Relaxed structures: BaMgAg2V2O8

The amount of Zr in BaMgAg2V2O8 was varied, by putting it in place of one V atom in cells of 42 and 28 atoms. In each cell the atoms and the lattice relaxed.

BaMgAg2V2O8 (P-3), relaxed in r2SCAN+D3(BJ):
{"group": "P-3", "cell": {"a": 5.488, "c": 7.165}, "sites": [["Ag", "2d", "1/3", "2/3", 0.3202], ["Ba", "1a", 0, 0, 0], ["Mg", "1b", 0, 0, 0.5], ["O", "2d", "1/3", "2/3", 0.9839], ["O", "6g", 0.0893, 0.3325, 0.6759], ["V", "2d", "1/3", "2/3", 0.7499]]}

Zr substituting for V in BaMgAg2V2O8 (P-3), 16.7% Zr, spin-polarized, relaxed in r2SCAN:
{"group": "R3", "cell": {"a": 9.602, "c": 21.718}, "sites": [["Ag", "3a", 0, 0, 0.2273], ["Ag", "3a", 0, 0, 0.5638], ["Ag", "3a", 0, 0, 0.8957], ["Ag", "9b", 0.0192, 0.3439, 0.1063], ["Ba", "9b", 0.0083, 0.6567, 0.3334], ["Mg", "9b", 0.0037, 0.6742, 0.8333], ["O", "3a", 0, 0, 0.0068], ["O", "3a", 0, 0, 0.3258], ["O", "3a", 0, 0, 0.6756], ["O", "9b", 0.0048, 0.3274, 0.6601], ["O", "9b", 0.0503, 0.8615, 0.1104], ["O", "9b", 0.0594, 0.838, 0.4378], ["O", "9b", 0.0727, 0.8773, 0.7777], ["O", "9b", 0.1914, 0.3862, 0.5583], ["O", "9b", 0.1917, 0.3847, 0.8935], ["O", "9b", 0.1932, 0.3875, 0.2242], ["V", "3a", 0, 0, 0.0842], ["V", "3a", 0, 0, 0.7536], ["V", "9b", 0.0011, 0.3343, 0.2496], ["Zr", "3a", 0, 0, 0.4135]]}

Zr substituting for V in BaMgAg2V2O8 (P-3), 16.7% Zr, spin-polarized, relaxed in PBEsol (doubtful):
{"group": "R3", "cell": {"a": 9.532, "c": 21.67}, "sites": [["Ag", "3a", 0, 0, 0.2324], ["Ag", "3a", 0, 0, 0.5643], ["Ag", "3a", 0, 0, 0.8959], ["Ag", "9b", 0.0227, 0.345, 0.7711], ["Ba", "9b", 0.008, 0.6864, 0.3333], ["Mg", "9b", 0.0039, 0.6618, 0.1667], ["O", "3a", 0, 0, 0.3427], ["O", "3a", 0, 0, 0.6735], ["O", "3a", 0, 0, 0.995], ["O", "9b", 0.0051, 0.3237, 0.3264], ["O", "9b", 0.0548, 0.8625, 0.7764], ["O", "9b", 0.0641, 0.8373, 0.1035], ["O", "9b", 0.0788, 0.8802, 0.4441], ["O", "9b", 0.1942, 0.3884, 0.5611], ["O", "9b", 0.1952, 0.391, 0.2251], ["O", "9b", 0.1958, 0.8032, 0.8905], ["V", "3a", 0, 0, 0.4208], ["V", "3a", 0, 0, 0.751], ["V", "9b", 0.0004, 0.3317, 0.2492], ["Zr", "3a", 0, 0, 0.0821]]}

Zr substituting for V in BaMgAg2V2O8 (P-3), 16.7% Zr, spin-polarized, relaxed in r2SCAN+D3(BJ):
{"group": "R3", "cell": {"a": 9.565, "c": 21.574}, "sites": [["Ag", "3a", 0, 0, 0.2263], ["Ag", "3a", 0, 0, 0.5628], ["Ag", "3a", 0, 0, 0.8947], ["Ag", "9b", 0.0184, 0.3429, 0.1069], ["Ba", "9b", 0.0074, 0.6562, 0.3336], ["Mg", "9b", 0.0033, 0.674, 0.8334], ["O", "3a", 0, 0, 0.0059], ["O", "3a", 0, 0, 0.3246], ["O", "3a", 0, 0, 0.6749], ["O", "9b", 0.0047, 0.3432, 0.3275], ["O", "9b", 0.0495, 0.8606, 0.1103], ["O", "9b", 0.0592, 0.8381, 0.4379], ["O", "9b", 0.0722, 0.8766, 0.7777], ["O", "9b", 0.1913, 0.3862, 0.5583], ["O", "9b", 0.1925, 0.8073, 0.8936], ["O", "9b", 0.1935, 0.8064, 0.2246], ["V", "3a", 0, 0, 0.0837], ["V", "3a", 0, 0, 0.7533], ["V", "9b", 0.0009, 0.3338, 0.2499], ["Zr", "3a", 0, 0, 0.413]]}

Zr substituting for V in BaMgAg2V2O8 (P-3), 16.7% Zr, spin-polarized, relaxed in HSE06:
{"group": "R3", "cell": {"a": 9.635, "c": 21.793}, "sites": [["Ag", "3a", 0, 0, 0.2296], ["Ag", "3a", 0, 0, 0.5636], ["Ag", "3a", 0, 0, 0.8958], ["Ag", "9b", 0.0118, 0.3401, 0.7726], ["Ba", "9b", 0.0104, 0.6517, 0.0013], ["Mg", "9b", 0.0001, 0.6703, 0.4995], ["O", "3a", 0, 0, 0.3437], ["O", "3a", 0, 0, 0.6747], ["O", "3a", 0, 0, 0.988], ["O", "9b", 0.0047, 0.3269, 0.3255], ["O", "9b", 0.047, 0.8615, 0.7776], ["O", "9b", 0.0544, 0.8399, 0.1034], ["O", "9b", 0.0641, 0.8724, 0.4447], ["O", "9b", 0.1877, 0.3838, 0.2251], ["O", "9b", 0.1922, 0.3857, 0.8921], ["O", "9b", 0.1927, 0.389, 0.5605], ["V", "3a", 0, 0, 0.4208], ["V", "3a", 0, 0, 0.7513], ["V", "9b", 0.0019, 0.3337, 0.9162], ["Zr", "3a", 0, 0, 0.0771]]}

Zr substituting for V in BaMgAg2V2O8 (P-3), 25% Zr, spin-polarized, relaxed in r2SCAN:
28
Lattice="5.6627 0.0669 0.0601 -2.7731 4.7087 -0.0267 0.1603 0.01 14.4716" pbc="T T T"
Ba 2.685 4.536 0.038
O 3.081 1.631 0.159
V 2.819 1.48 1.811
O 1.162 0.994 2.058
Ag -0.187 2.844 2.114
O 3.894 0.28 2.4
O 3.161 3.063 2.458
Mg 0.095 0.127 3.646
O -0.451 2.051 4.091
O 1.675 0.251 4.966
Ag 3.128 1.921 5.062
O 2.06 3.984 5.186
Zr 0.156 3.503 5.344
O -0.227 2.865 7.111
Ba 0.26 0.178 7.405
O 2.844 1.401 7.545
V 2.952 1.591 9.211
Ag 0.188 3.222 9.339
O 3.412 3.203 9.636
O 4.155 0.489 9.799
O 1.383 1.202 9.841
Mg 3.005 4.721 10.967
Ag 2.958 1.483 12.223
O 1.718 3.502 12.162
O -1.07 4.166 12.207
O -0.291 1.477 12.294
V 0.148 3.075 12.74
O 0.247 3.19 14.441

Zr substituting for V in BaMgAg2V2O8 (P-3), 25% Zr, spin-polarized, relaxed in PBEsol:
28
Lattice="5.621 0.0797 0.0664 -2.7415 4.6576 -0.0308 0.1758 0.0074 14.4359" pbc="T T T"
Ba 2.659 4.495 0.047
O 3.101 1.614 0.168
V 2.804 1.469 1.816
O 1.143 0.987 2.036
Ag -0.187 2.843 2.093
O 3.865 0.262 2.427
O 3.139 3.056 2.45
Mg 0.09 0.128 3.629
O -0.46 2.05 4.084
O 1.66 0.302 4.99
Ag 3.13 1.89 5.021
O 2.088 3.917 5.196
Zr 0.168 3.48 5.325
O -0.241 2.829 7.077
Ba 0.276 0.18 7.396
O 2.836 1.374 7.531
V 2.931 1.573 9.197
Ag 0.212 3.205 9.248
O 3.448 3.176 9.604
O 4.105 0.439 9.792
O 1.335 1.23 9.795
Mg 3.011 4.676 10.946
O 1.775 3.429 12.143
Ag 2.963 1.461 12.236
O -1.013 4.171 12.18
O -0.311 1.457 12.272
V 0.184 3.047 12.705
O 0.29 3.166 14.403

Zr substituting for V in BaMgAg2V2O8 (P-3), 25% Zr, spin-polarized, relaxed in r2SCAN+D3(BJ):
28
Lattice="5.6384 0.0736 0.0603 -2.7553 4.6813 -0.0273 0.161 0.0087 14.4033" pbc="T T T"
Ba 2.683 4.516 0.037
O 3.083 1.622 0.155
V 2.808 1.47 1.805
O 1.154 0.98 2.041
Ag -0.178 2.846 2.108
O 3.882 0.275 2.403
O 3.142 3.049 2.453
Mg 0.087 0.122 3.623
O -0.449 2.039 4.077
O 1.661 0.261 4.942
Ag 3.122 1.91 5.039
O 2.059 3.96 5.168
Zr 0.156 3.486 5.326
O -0.237 2.855 7.091
Ba 0.257 0.173 7.371
O 2.835 1.395 7.495
V 2.941 1.586 9.161
Ag 0.19 3.203 9.316
O 3.405 3.192 9.588
O 4.14 0.486 9.75
O 1.373 1.199 9.789
Mg 3.001 4.7 10.914
O 1.726 3.484 12.095
O -1.059 4.151 12.142
O -0.289 1.467 12.231
Ag 2.953 1.479 12.162
V 0.157 3.061 12.674
O 0.257 3.178 14.372

Zr substituting for V in BaMgAg2V2O8 (P-3), 25% Zr, spin-polarized, relaxed in HSE06:
28
Lattice="5.6849 0.0558 0.0621 -2.7938 4.7479 -0.0225 0.1655 0.0257 14.4999" pbc="T T T"
Ba 2.658 4.539 0.047
O 3.075 1.619 0.161
V 2.83 1.483 1.798
O 1.171 1.02 2.049
Ag -0.219 2.789 2.1
O 3.894 0.299 2.37
O 3.201 3.067 2.419
Mg 0.139 0.16 3.686
O -0.389 2.103 4.047
O 1.719 0.239 4.965
Ag 3.108 2.001 5.108
O 2.06 4.072 5.207
Zr 0.177 3.549 5.336
O -0.214 2.88 7.079
Ba 0.303 0.207 7.406
O 2.848 1.409 7.606
V 2.96 1.613 9.25
Ag 0.201 3.26 9.294
O 3.378 3.229 9.656
O 4.164 0.535 9.844
O 1.41 1.202 9.88
Mg 3 4.756 10.998
Ag 2.943 1.484 12.249
O 1.668 3.552 12.232
O -1.105 4.141 12.269
O -0.253 1.493 12.357
V 0.125 3.089 12.805
O 0.218 3.206 14.5
